Relaxed point defects in TbCuW2O8 (P-1)

Each is one defect in a periodic cell, named by the atoms that it adds and removes. Nearby atoms may have rearranged, and its site needn't be the most stable one. Unless it was free, the lattice is the bulk crystal's, which may come from another functional.

One interstitial Al atom (AlCu8O64Tb8W16, charge +3), loosely relaxed in r2SCAN:
97
Lattice="7.0945 -7.2313 -0.0018 -0.5415 -1.0973 -11.703 10.1492 3.1111 -5.8593" pbc="T T T"
Cu 11.316 -0.467 -17.099
O 8.092 1.524 -16.401
O 12.065 -2.013 -16.11
W 13.357 -5.305 -15.906
O 14.042 -3.902 -14.996
O 6.103 0.541 -14.717
O 10.019 0.361 -14.604
Tb 6.673 -1.774 -14.372
O 9.156 -2.347 -14.315
Tb 13.675 -1.728 -14.343
Cu 11.981 -5.732 -13.687
W 9.81 -0.923 -13.426
O 11.087 -4.193 -13.171
O 4.639 -1.582 -13.183
O 11.604 -1.548 -13.203
O 8.442 -5.183 -13.033
O 15.354 -5.198 -12.999
O 7.986 -0.585 -12.859
O 6.575 -3.056 -12.196
O 13.489 -3.063 -12.188
O 10.328 -6.879 -11.824
W 4.831 -3.158 -11.788
W 11.733 -3.075 -11.841
O 10.025 0.252 -11.765
W 8.229 -6.17 -11.571
O 9.777 -2.339 -11.594
W 8.085 1 -11.575
O 2.785 -2.337 -11.527
Cu 8.185 -3.525 -11.271
Cu 15.117 -3.49 -11.252
O 6.476 -6.331 -11.188
O 6.244 0.86 -11.186
Al 11.623 -6.114 -10.885
O 11.503 -4.388 -10.514
O 11.85 -1.651 -10.478
O 4.894 -1.541 -10.509
O 8.887 -5.072 -10.251
O 4.587 -4.152 -10.327
O 8.715 2.114 -10.277
O 8.237 -0.574 -10.143
O 1.367 -0.47 -10.092
W 3.042 -1.26 -9.957
W 9.993 -1.184 -9.937
O 3.916 0.381 -9.338
O 10.732 0.236 -9.106
Tb 6.34 -7.64 -9.027
Tb 6.309 -0.515 -8.898
O 13.879 -2.753 -8.802
O 6.85 -2.793 -8.743
O 9.837 -2.466 -8.746
O 2.877 -2.434 -8.684
O 13.037 -5.466 -8.498
Tb 10.393 2.445 -8.458
O 5.952 -5.485 -8.406
Tb 10.427 -4.734 -8.345
W 13.694 -4.042 -7.623
W 6.645 -4.059 -7.536
O 8.411 -4.693 -7.354
O 15.463 -4.652 -7.395
O 7.887 -0.135 -7.264
O 7.907 -7.388 -7.241
O 12.163 -1.032 -7.178
O 5.078 -1.046 -7.139
O 4.819 -3.688 -6.977
O 11.877 -3.647 -7.03
O 10.337 -6.124 -6.372
O 10.288 1.155 -6.364
Cu 1.533 -1.712 -6.179
Cu 8.497 -1.713 -6.156
W 8.526 1.01 -5.968
W 8.577 -6.268 -5.94
O 6.883 -2.869 -5.916
O 13.938 -2.859 -5.936
O 6.555 1.794 -5.791
O 6.606 -5.476 -5.711
W 4.918 -2.089 -5.683
W 11.955 -2.039 -5.723
Cu 4.936 0.619 -5.514
O 10.191 -2.167 -5.363
O 3.161 -2.246 -5.29
O 8.681 -4.665 -4.674
O 1.294 -0.062 -4.488
O 8.305 -0.016 -4.528
O 5.569 -0.96 -4.388
O 5.097 -3.658 -4.263
O 12.096 -3.619 -4.343
W 6.85 -4.302 -4.084
Tb 9.967 -3.425 -3.28
O 7.577 -2.857 -3.251
Tb 3.07 -3.524 -3.187
O 10.756 -5.792 -2.898
O 6.704 -5.572 -2.877
O 2.756 -1.287 -2.605
W 3.426 0.124 -1.742
O 4.667 -3.161 -1.381
O 8.758 -6.713 -1.099
Cu 5.385 -4.743 -0.4

One interstitial Al atom (AlCu8O64Tb8W16, charge +1), loosely relaxed in r2SCAN:
97
Lattice="7.0945 -7.2313 -0.0018 -0.5415 -1.0973 -11.703 10.1492 3.1111 -5.8593" pbc="T T T"
Cu 11.278 -0.427 -17.065
O 8.047 1.52 -16.415
O 12.116 -1.996 -16.185
W 13.318 -5.317 -15.84
O 14.04 -3.881 -15.004
O 10.056 0.317 -14.699
O 6.028 0.659 -14.613
O 9.187 -2.377 -14.365
Tb 13.668 -1.705 -14.391
Tb 6.585 -1.685 -14.341
W 9.875 -0.959 -13.495
O 11.64 -1.578 -13.299
O 11.16 -4.263 -13.181
O 4.546 -1.601 -13.232
O 15.425 -5.205 -13.089
O 8.511 -5.096 -12.972
O 8.033 -0.606 -12.92
Cu 11.962 -5.813 -12.282
O 6.453 -3.042 -12.224
O 13.56 -2.991 -12.243
W 4.658 -3.057 -11.946
W 11.795 -3.149 -11.85
O 10.082 0.224 -11.848
W 8.383 -6.361 -11.736
Cu 8.198 -3.377 -11.654
O 9.845 -2.353 -11.686
O 10.336 -6.949 -11.634
W 8.13 1.001 -11.642
O 2.774 -2.348 -11.523
Cu 15.13 -3.536 -11.273
O 6.366 0.846 -11.237
O 6.476 -6.194 -11.091
O 11.87 -1.543 -10.571
O 4.867 -1.546 -10.453
O 11.505 -4.175 -10.416
O 4.858 -4.148 -10.355
O 8.761 2.119 -10.317
O 8.465 -4.94 -10.212
O 1.318 -0.569 -10.163
O 8.263 -0.583 -10.204
Al 6.621 -4.659 -10.056
W 10.025 -1.215 -10.02
W 3.092 -1.168 -9.859
Tb 6.376 -7.728 -9.099
Tb 6.243 -0.327 -9.083
O 10.706 0.197 -9.132
O 3.692 0.266 -8.956
O 6.878 -3.075 -8.927
O 13.827 -2.726 -8.802
O 9.826 -2.478 -8.814
O 2.889 -2.489 -8.708
O 6.109 -5.48 -8.457
O 12.947 -5.428 -8.498
Tb 10.447 -4.756 -8.517
Tb 10.371 2.338 -8.526
W 13.653 -4.005 -7.615
O 15.399 -4.677 -7.418
W 6.714 -4.005 -7.382
O 7.95 -7.328 -7.267
O 8.472 -4.643 -7.294
O 7.833 -0.119 -7.311
O 5.201 -1.091 -7.218
O 12.111 -1.036 -7.222
O 4.862 -3.684 -6.997
O 11.813 -3.652 -7.04
O 10.353 -6.112 -6.276
Cu 1.513 -1.691 -6.271
Cu 8.59 -1.651 -6.258
O 10.22 1.097 -6.323
O 13.895 -2.835 -5.983
W 8.452 1.012 -5.978
W 8.594 -6.236 -5.929
O 6.958 -2.774 -5.946
W 11.958 -2.036 -5.769
O 6.594 -5.409 -5.727
W 4.904 -2.028 -5.722
O 6.499 1.814 -5.75
O 3.147 -2.126 -5.371
Cu 4.896 0.651 -5.434
O 10.194 -2.179 -5.345
O 8.642 -4.63 -4.613
O 1.256 -0.026 -4.493
O 8.215 -0.016 -4.534
O 5.564 -0.907 -4.429
O 5.092 -3.574 -4.321
O 12.099 -3.596 -4.317
W 6.833 -4.255 -4.032
Tb 10.069 -3.459 -3.247
Tb 3.004 -3.378 -3.193
O 7.499 -2.811 -3.186
O 10.577 -5.783 -2.839
O 6.588 -5.501 -2.834
O 2.584 -1.309 -2.471
W 3.183 0.278 -1.572
O 4.616 -3.26 -1.368
O 8.353 -6.743 -1.173
Cu 5.431 -4.911 -0.55

One interstitial Al atom (AlCu8O64Tb8W16, charge -1, atomic moments summing to 1.9 μB), loosely relaxed in r2SCAN:
97
Lattice="7.0945 -7.2313 -0.0018 -0.5415 -1.0973 -11.703 10.1492 3.1111 -5.8593" pbc="T T T"
Cu 11.303 -0.461 -17.105
O 8.05 1.504 -16.411
O 12.124 -2.021 -16.202
W 13.318 -5.34 -15.843
O 14.013 -3.904 -14.995
O 10.088 0.322 -14.692
O 6.031 0.634 -14.62
O 9.247 -2.379 -14.381
Tb 6.55 -1.727 -14.279
W 9.913 -0.964 -13.5
O 4.514 -1.56 -13.275
O 11.679 -1.581 -13.295
O 11.184 -4.268 -13.194
O 15.427 -5.213 -13.091
O 8.535 -5.073 -12.948
O 8.063 -0.609 -12.936
Cu 11.942 -5.816 -12.235
O 6.468 -3.008 -12.246
O 13.579 -3.032 -12.226
W 4.605 -3.082 -11.995
W 11.816 -3.156 -11.858
O 10.099 0.216 -11.842
W 8.387 -6.358 -11.725
Cu 8.201 -3.34 -11.652
O 9.861 -2.36 -11.696
W 8.14 0.98 -11.652
O 10.338 -6.945 -11.642
O 2.702 -2.292 -11.559
Cu 15.169 -3.55 -11.277
O 6.377 0.825 -11.245
O 6.489 -6.188 -11.112
O 11.883 -1.555 -10.562
O 4.85 -1.549 -10.485
O 4.89 -4.162 -10.361
O 11.51 -4.19 -10.428
O 8.763 2.095 -10.32
O 8.498 -4.971 -10.188
O 1.308 -0.559 -10.161
O 8.268 -0.602 -10.213
Al 6.641 -4.651 -10.069
W 10.041 -1.224 -10.028
W 3.082 -1.193 -9.887
Tb 6.386 -7.696 -9.096
Tb 6.241 -0.407 -9.092
O 10.689 0.199 -9.132
O 3.672 0.244 -8.972
O 6.886 -3.047 -8.922
O 13.827 -2.779 -8.814
O 9.842 -2.488 -8.825
O 2.892 -2.518 -8.736
Tb 3.605 -4.803 -8.565
Tb 10.379 2.366 -8.554
O 6.087 -5.504 -8.517
O 12.973 -5.486 -8.507
Tb 10.4 -4.79 -8.531
W 13.646 -4.053 -7.626
O 15.405 -4.704 -7.417
W 6.674 -3.979 -7.382
O 7.95 -7.366 -7.271
O 8.525 -4.672 -7.288
O 7.836 -0.15 -7.301
O 5.199 -1.094 -7.212
O 12.091 -1.068 -7.237
O 11.813 -3.687 -7.053
O 4.796 -3.695 -6.929
O 10.379 -6.142 -6.298
O 10.222 1.073 -6.327
Cu 1.548 -1.687 -6.244
Cu 8.534 -1.68 -6.174
W 8.609 -6.209 -5.989
O 13.891 -2.87 -5.987
W 8.458 0.982 -5.972
O 6.91 -2.781 -5.817
W 11.957 -2.066 -5.777
O 6.504 1.785 -5.755
O 6.593 -5.396 -5.737
W 4.92 -2.043 -5.713
Cu 4.898 0.62 -5.418
O 3.159 -2.15 -5.318
O 10.196 -2.194 -5.348
O 8.66 -4.635 -4.615
O 1.233 -0.001 -4.537
O 8.22 -0.034 -4.516
O 5.564 -0.914 -4.4
O 5.084 -3.576 -4.254
O 12.091 -3.629 -4.327
W 6.843 -4.239 -4.055
Tb 10.054 -3.468 -3.246
Tb 3.005 -3.368 -3.186
O 7.551 -2.835 -3.165
O 6.601 -5.53 -2.893
O 10.567 -5.76 -2.849
O 2.556 -1.292 -2.494
W 3.175 0.292 -1.579
O 4.559 -3.3 -1.402
O 8.332 -6.728 -1.169
Cu 5.415 -4.89 -0.503

One interstitial Al atom (AlCu8O64Tb8W16, atomic moments summing to 1 μB), loosely relaxed in r2SCAN:
97
Lattice="7.0945 -7.2313 -0.0018 -0.5415 -1.0973 -11.703 10.1492 3.1111 -5.8593" pbc="T T T"
Cu 11.294 -0.452 -17.094
O 8.048 1.519 -16.417
O 12.117 -2.015 -16.197
W 13.316 -5.328 -15.853
O 14.013 -3.89 -15.008
O 10.077 0.338 -14.695
O 6.021 0.655 -14.617
O 9.23 -2.361 -14.38
Tb 6.586 -1.676 -14.342
W 9.903 -0.946 -13.501
O 11.665 -1.577 -13.297
O 11.177 -4.264 -13.192
O 4.543 -1.592 -13.234
O 15.425 -5.199 -13.086
O 8.524 -5.068 -12.968
O 8.053 -0.601 -12.935
Cu 11.959 -5.816 -12.267
O 6.447 -3.022 -12.238
O 13.567 -3.022 -12.231
W 4.651 -3.054 -11.961
W 11.804 -3.153 -11.853
O 10.1 0.235 -11.849
W 8.386 -6.335 -11.731
Cu 8.214 -3.343 -11.667
O 9.856 -2.343 -11.701
O 10.335 -6.947 -11.625
W 8.137 0.997 -11.645
O 2.765 -2.347 -11.537
Cu 15.147 -3.541 -11.261
O 6.375 0.827 -11.243
O 6.477 -6.139 -11.129
O 11.882 -1.547 -10.569
O 4.843 -1.543 -10.468
O 11.501 -4.184 -10.423
O 4.807 -4.146 -10.405
O 8.764 2.107 -10.312
O 8.478 -4.936 -10.21
O 1.303 -0.555 -10.165
O 8.277 -0.595 -10.222
Al 6.606 -4.624 -10.051
W 10.045 -1.212 -10.026
W 3.073 -1.164 -9.862
Tb 6.362 -7.687 -9.101
Tb 6.269 -0.444 -9.076
O 10.702 0.21 -9.135
O 6.833 -3.061 -8.962
O 3.668 0.254 -8.943
O 13.823 -2.771 -8.82
O 9.842 -2.476 -8.828
O 2.877 -2.5 -8.725
O 6.049 -5.489 -8.555
O 12.964 -5.485 -8.508
Tb 3.558 -4.81 -8.537
Tb 10.404 -4.769 -8.529
Tb 10.369 2.359 -8.529
W 13.64 -4.05 -7.637
O 15.401 -4.694 -7.423
O 7.943 -7.31 -7.254
O 8.483 -4.621 -7.277
W 6.679 -4.053 -7.344
O 7.842 -0.138 -7.309
O 5.195 -1.094 -7.205
O 12.112 -1.048 -7.236
O 11.81 -3.671 -7.057
O 4.828 -3.712 -6.946
O 10.353 -6.097 -6.275
Cu 1.542 -1.667 -6.258
O 10.225 1.089 -6.334
Cu 8.553 -1.674 -6.238
O 13.891 -2.861 -5.997
W 8.459 0.995 -5.983
W 8.594 -6.21 -5.924
O 6.917 -2.757 -5.811
W 11.958 -2.054 -5.784
O 6.504 1.795 -5.758
O 6.6 -5.404 -5.666
W 4.947 -2.037 -5.708
O 10.194 -2.179 -5.364
Cu 4.891 0.644 -5.426
O 3.173 -2.135 -5.347
O 8.653 -4.617 -4.591
O 1.262 -0.012 -4.488
O 8.225 -0.012 -4.524
O 5.546 -0.89 -4.392
O 12.092 -3.615 -4.333
O 5.072 -3.569 -4.248
W 6.833 -4.209 -4.018
Tb 10.066 -3.445 -3.257
Tb 3.002 -3.358 -3.199
O 7.531 -2.792 -3.144
O 10.577 -5.765 -2.832
O 6.6 -5.492 -2.842
O 2.572 -1.293 -2.468
W 3.184 0.291 -1.567
O 4.614 -3.256 -1.385
O 8.354 -6.728 -1.151
Cu 5.421 -4.916 -0.561

One interstitial Al atom (AlCu8O64Tb8W16, charge +2, atomic moments summing to 0.9 μB), loosely relaxed in r2SCAN:
97
Lattice="7.0945 -7.2313 -0.0018 -0.5415 -1.0973 -11.703 10.1492 3.1111 -5.8593" pbc="T T T"
Cu 11.315 -0.471 -17.098
O 8.088 1.52 -16.395
O 12.067 -2.017 -16.109
W 13.351 -5.305 -15.898
O 14.048 -3.902 -14.995
O 6.112 0.524 -14.724
O 10.008 0.374 -14.591
Tb 6.697 -1.774 -14.358
O 9.094 -2.347 -14.287
Tb 13.672 -1.726 -14.334
Cu 12.013 -5.764 -13.68
W 9.806 -0.912 -13.41
O 11.579 -1.571 -13.251
O 11.059 -4.298 -13.152
O 4.638 -1.597 -13.183
O 8.409 -5.212 -13.034
O 15.351 -5.192 -12.99
O 7.968 -0.571 -12.84
O 6.578 -3.074 -12.188
O 13.522 -2.987 -12.219
W 11.764 -3.064 -11.859
O 10.302 -6.92 -11.812
W 4.831 -3.173 -11.789
O 10.018 0.273 -11.762
W 8.209 -6.197 -11.569
O 9.789 -2.319 -11.594
W 8.073 1.002 -11.557
O 2.785 -2.354 -11.525
Cu 8.213 -3.527 -11.287
Cu 15.121 -3.5 -11.263
O 6.458 -6.358 -11.181
O 6.229 0.855 -11.166
Al 11.595 -6.076 -10.922
O 11.473 -4.388 -10.483
O 4.897 -1.568 -10.509
O 11.846 -1.624 -10.429
O 8.862 -5.092 -10.255
O 4.586 -4.173 -10.333
O 8.718 2.129 -10.266
O 1.359 -0.492 -10.091
O 8.245 -0.548 -10.14
W 3.05 -1.259 -9.963
W 10.021 -1.184 -9.933
O 3.919 0.378 -9.361
O 10.722 0.257 -9.094
Tb 6.337 -7.652 -9.011
Tb 6.31 -0.506 -8.93
O 6.853 -2.788 -8.752
O 13.885 -2.749 -8.79
O 9.799 -2.464 -8.736
O 2.883 -2.429 -8.686
O 13.041 -5.464 -8.484
Tb 10.39 2.441 -8.472
O 5.965 -5.485 -8.409
Tb 10.437 -4.703 -8.386
W 13.697 -4.039 -7.613
W 6.655 -4.054 -7.546
O 8.422 -4.679 -7.36
O 15.467 -4.646 -7.389
O 7.879 -0.126 -7.266
O 7.918 -7.373 -7.24
O 12.166 -1.027 -7.175
O 5.094 -1.04 -7.148
O 4.831 -3.675 -6.989
O 11.876 -3.638 -7.032
O 10.353 -6.111 -6.382
O 10.286 1.152 -6.359
Cu 1.529 -1.707 -6.186
Cu 8.511 -1.708 -6.178
W 8.525 1.012 -5.966
W 8.596 -6.248 -5.944
O 6.895 -2.863 -5.924
O 13.937 -2.86 -5.929
O 6.553 1.798 -5.787
O 6.617 -5.467 -5.72
W 4.928 -2.081 -5.691
W 11.95 -2.037 -5.723
Cu 4.938 0.616 -5.512
O 10.189 -2.159 -5.352
O 3.168 -2.233 -5.307
O 8.695 -4.652 -4.669
O 1.307 -0.046 -4.493
O 8.302 -0.019 -4.532
O 5.581 -0.956 -4.393
O 5.103 -3.654 -4.275
O 12.093 -3.619 -4.35
W 6.86 -4.296 -4.091
Tb 3.064 -3.526 -3.196
Tb 9.993 -3.399 -3.22
O 7.569 -2.856 -3.244
O 10.751 -5.82 -2.902
O 6.703 -5.571 -2.89
O 2.751 -1.304 -2.605
W 3.422 0.106 -1.739
O 4.669 -3.173 -1.386
O 8.746 -6.734 -1.103
Cu 5.379 -4.746 -0.396

One interstitial S atom (Cu8O64STb8W16, charge -2), loosely relaxed in r2SCAN:
97
Lattice="7.0945 -7.2313 -0.0018 -0.5415 -1.0973 -11.703 10.1492 3.1111 -5.8593" pbc="T T T"
Cu 11.404 -0.527 -17.189
O 15.087 -5.658 -16.328
O 11.793 -2.117 -16.003
W 13.224 -5.353 -15.791
O 13.856 -3.935 -14.888
O 10.007 0.333 -14.622
O 5.979 0.573 -14.617
Tb 6.63 -1.767 -14.377
O 9.16 -2.388 -14.327
Tb 13.667 -1.714 -14.347
W 9.85 -0.964 -13.451
O 4.577 -1.58 -13.234
O 11.619 -1.578 -13.237
O 11.13 -4.284 -13.145
O 15.386 -5.214 -13.03
O 8.448 -5.106 -12.946
O 8.019 -0.608 -12.87
O 6.47 -3.059 -12.542
O 13.532 -3.031 -12.192
Cu 11.808 -5.854 -12.074
O 10.167 -7.012 -11.806
Cu 4.737 -5.853 -11.836
W 4.778 -3.189 -11.791
W 11.771 -3.164 -11.829
O 10.088 0.216 -11.803
W 8.231 -6.232 -11.563
O 9.832 -2.363 -11.632
O 2.753 -2.343 -11.626
W 8.109 0.982 -11.575
Cu 8.192 -3.452 -11.452
Cu 15.203 -3.577 -11.39
O 6.463 -6.328 -11.165
O 6.352 0.839 -11.187
O 4.036 -4.358 -10.557
O 4.782 -1.51 -10.589
O 11.892 -1.549 -10.546
O 11.569 -4.191 -10.377
O 8.749 2.113 -10.262
O 8.971 -5.237 -10.246
O 1.226 -0.599 -10.157
O 8.307 -0.551 -10.149
S 6.553 -3.332 -9.976
W 2.99 -1.214 -9.963
W 10.074 -1.186 -9.982
O 3.7 0.196 -9.074
O 10.734 0.244 -9.093
Tb 6.305 -7.597 -9.029
Tb 6.282 -0.529 -9.018
O 2.845 -2.5 -8.764
O 9.947 -2.483 -8.801
O 13.788 -2.724 -8.738
O 13.017 -5.472 -8.451
Tb 10.481 -4.862 -8.488
Tb 10.358 2.454 -8.482
O 5.848 -5.525 -8.375
O 7.429 -2.287 -7.987
W 6.678 -3.97 -7.66
W 13.639 -4.023 -7.566
O 8.397 -4.774 -7.462
O 7.913 -7.425 -7.277
O 15.435 -4.53 -7.335
O 7.912 0.077 -7.286
O 4.846 -3.589 -7.091
O 5.152 -0.978 -7.103
O 12.11 -1.012 -7.132
O 11.802 -3.684 -7.016
Cu 8.665 -1.787 -6.599
O 10.326 -6.136 -6.36
O 10.278 1.219 -6.317
Cu 1.577 -1.73 -6.249
W 8.558 -6.26 -5.987
O 13.823 -2.837 -5.892
W 8.515 1.094 -5.921
O 6.605 -5.471 -5.78
O 6.793 -2.941 -5.801
W 4.957 -2.091 -5.698
W 11.854 -2.078 -5.707
O 6.508 1.814 -5.741
Cu 4.932 0.608 -5.548
O 10.074 -2.23 -5.412
O 3.183 -2.246 -5.319
O 8.669 -4.672 -4.715
O 1.253 -0.061 -4.536
O 8.299 -0.012 -4.548
O 5.553 -0.966 -4.361
O 5.026 -3.702 -4.255
O 11.987 -3.683 -4.316
W 6.811 -4.283 -4.144
O 7.577 -2.892 -3.273
Tb 9.957 -3.494 -3.223
Tb 3.053 -3.481 -3.145
O 6.68 -5.615 -2.986
O 10.625 -5.796 -2.904
O 2.648 -1.283 -2.59
W 3.378 0.133 -1.722
O 4.661 -3.165 -1.455
O 8.63 -6.688 -1.171

One interstitial S atom (Cu8O64STb8W16), loosely relaxed in r2SCAN:
97
Lattice="7.0945 -7.2313 -0.0018 -0.5415 -1.0973 -11.703 10.1492 3.1111 -5.8593" pbc="T T T"
Cu 11.285 -0.47 -17.128
O 8.003 1.475 -16.358
O 12.049 -2.016 -16.127
W 13.261 -5.365 -15.822
O 13.959 -3.948 -14.95
Tb 16.434 -4.58 -14.908
O 10.03 0.34 -14.659
O 5.984 0.58 -14.632
Tb 6.625 -1.735 -14.409
O 9.178 -2.37 -14.304
Tb 13.689 -1.744 -14.347
W 9.888 -0.932 -13.454
O 4.543 -1.573 -13.331
O 11.642 -1.571 -13.272
O 11.109 -4.274 -13.136
O 15.377 -5.213 -13.036
O 8.427 -5.092 -12.853
O 8.023 -0.613 -12.882
O 6.367 -3.013 -12.429
O 13.529 -3.039 -12.207
Cu 11.755 -5.852 -12.068
W 4.658 -3.171 -11.867
O 10.125 -7.036 -11.807
W 11.771 -3.159 -11.824
Cu 8.122 -3.147 -11.824
O 10.084 0.243 -11.827
O 9.863 -2.32 -11.65
W 8.111 -6.323 -11.59
O 2.752 -2.387 -11.631
W 8.09 0.98 -11.595
Cu 15.198 -3.553 -11.373
O 6.348 -6.576 -11.206
O 6.325 0.864 -11.212
O 4.84 -1.559 -10.609
O 11.873 -1.549 -10.54
O 4.611 -4.19 -10.401
O 11.546 -4.181 -10.373
O 8.734 2.106 -10.278
O 1.25 -0.644 -10.156
O 8.265 -0.585 -10.174
O 9.056 -5.414 -10.098
S 7.844 -4.254 -9.982
W 3.036 -1.213 -9.971
W 10.042 -1.186 -9.973
Tb 6.187 -0.383 -9.06
O 3.762 0.183 -9.081
O 10.719 0.255 -9.122
O 13.824 -2.7 -8.758
O 2.891 -2.511 -8.799
O 9.897 -2.45 -8.769
O 6.63 -2.591 -8.644
Tb 10.339 2.434 -8.525
O 12.954 -5.411 -8.434
Tb 10.592 -4.842 -8.4
O 5.841 -5.547 -8.327
W 6.707 -4.082 -7.644
W 13.676 -3.98 -7.567
O 15.425 -4.617 -7.393
O 7.942 -7.358 -7.29
O 8.49 -4.667 -7.333
O 7.827 -0.07 -7.312
O 12.098 -1.02 -7.185
O 5.132 -0.987 -7.142
O 4.846 -3.667 -7.014
O 11.837 -3.636 -6.987
O 10.236 1.17 -6.371
O 10.372 -6.133 -6.332
Cu 1.549 -1.689 -6.233
Cu 8.486 -1.66 -6.234
W 8.6 -6.244 -5.971
O 6.924 -2.892 -5.978
W 8.476 1.021 -5.975
O 13.889 -2.83 -5.933
O 6.634 -5.452 -5.773
W 4.946 -2.11 -5.77
O 6.508 1.8 -5.763
W 11.911 -2.033 -5.729
Cu 4.934 0.59 -5.475
O 3.183 -2.208 -5.346
O 10.15 -2.165 -5.336
O 8.703 -4.663 -4.665
O 8.29 -0.05 -4.556
O 1.262 -0.051 -4.532
O 5.614 -1.002 -4.432
O 5.096 -3.65 -4.294
O 12.048 -3.617 -4.304
W 6.859 -4.273 -4.147
O 7.59 -2.853 -3.276
Tb 3.024 -3.467 -3.224
Tb 10.005 -3.458 -3.209
O 10.592 -5.773 -2.92
O 6.671 -5.552 -2.948
O 2.611 -1.264 -2.581
W 3.36 0.16 -1.746
O 4.552 -3.234 -1.437
O 8.575 -6.666 -1.188
Cu 5.383 -4.77 -0.46

One interstitial S atom (Cu8O64STb8W16, charge +2), loosely relaxed in r2SCAN:
97
Lattice="7.0945 -7.2313 -0.0018 -0.5415 -1.0973 -11.703 10.1492 3.1111 -5.8593" pbc="T T T"
Cu 11.297 -0.427 -17.093
O 8.006 1.465 -16.352
O 12.043 -2.007 -16.13
W 13.266 -5.376 -15.799
O 13.994 -3.944 -14.96
O 10.06 0.312 -14.68
O 5.997 0.583 -14.592
Tb 6.591 -1.743 -14.45
Tb 13.695 -1.748 -14.371
O 9.237 -2.388 -14.337
W 9.951 -0.965 -13.486
O 11.676 -1.602 -13.265
O 4.578 -1.537 -13.306
O 8.442 -5.246 -13.066
O 11.13 -4.312 -13.126
O 8.28 1.886 -13.085
O 8.042 -0.786 -12.816
O 6.384 -3.026 -12.402
Cu 11.847 -5.913 -12.185
O 13.562 -3.075 -12.221
O 10.168 -7.04 -11.854
W 4.622 -3.154 -11.915
W 11.808 -3.21 -11.824
Cu 8.052 -2.602 -11.778
O 10.091 0.201 -11.836
W 8.203 -6.329 -11.693
Cu 4.776 -6.01 -11.627
O 2.775 -2.383 -11.632
O 9.882 -2.357 -11.631
W 8.116 0.939 -11.596
Cu 15.168 -3.542 -11.294
O 6.466 -6.673 -11.213
O 6.352 0.806 -11.227
O 4.88 -1.596 -10.578
O 4.596 -4.303 -10.524
O 11.872 -1.577 -10.538
S 7.804 -4.281 -10.426
O 11.616 -4.201 -10.367
O 9.131 -5.193 -10.272
O 8.734 2.095 -10.305
O 8.279 -0.651 -10.188
O 1.331 -0.565 -10.138
W 3.084 -1.195 -9.966
W 10.084 -1.194 -9.938
Tb 6.339 -7.7 -9.06
O 3.798 0.218 -9.096
O 10.717 0.246 -9.085
Tb 6.208 -0.386 -9.031
O 13.846 -2.722 -8.78
O 2.92 -2.504 -8.805
O 9.886 -2.493 -8.776
O 6.718 -2.633 -8.59
Tb 10.338 2.436 -8.517
O 5.929 -5.462 -8.431
O 12.979 -5.423 -8.432
Tb 10.595 -4.83 -8.395
W 13.689 -3.988 -7.579
W 6.651 -4.038 -7.532
O 8.426 -4.665 -7.432
O 15.433 -4.629 -7.381
O 7.907 -7.36 -7.282
O 7.833 -0.08 -7.296
O 12.127 -1.014 -7.178
O 5.111 -1.016 -7.133
O 4.803 -3.694 -6.969
O 11.851 -3.639 -6.992
O 10.333 -6.117 -6.358
O 10.241 1.154 -6.351
Cu 1.514 -1.691 -6.251
Cu 8.483 -1.698 -6.238
W 8.565 -6.226 -5.977
W 8.481 1.023 -5.966
O 6.885 -2.866 -5.907
O 13.874 -2.84 -5.93
O 6.603 -5.442 -5.766
W 4.896 -2.094 -5.73
W 11.921 -2.033 -5.737
O 6.502 1.796 -5.738
Cu 4.892 0.628 -5.49
O 10.156 -2.166 -5.371
O 3.136 -2.203 -5.344
O 8.668 -4.632 -4.716
O 8.288 -0.069 -4.564
O 1.253 -0.04 -4.549
O 5.541 -0.96 -4.417
O 5.077 -3.645 -4.293
O 12.067 -3.609 -4.3
W 6.843 -4.259 -4.108
Tb 10.022 -3.476 -3.26
O 7.568 -2.844 -3.251
Tb 3.041 -3.491 -3.221
O 10.629 -5.811 -3.018
O 6.686 -5.574 -2.956
O 2.671 -1.283 -2.643
W 3.383 0.152 -1.82
O 4.579 -3.127 -1.52
O 8.623 -6.739 -1.226
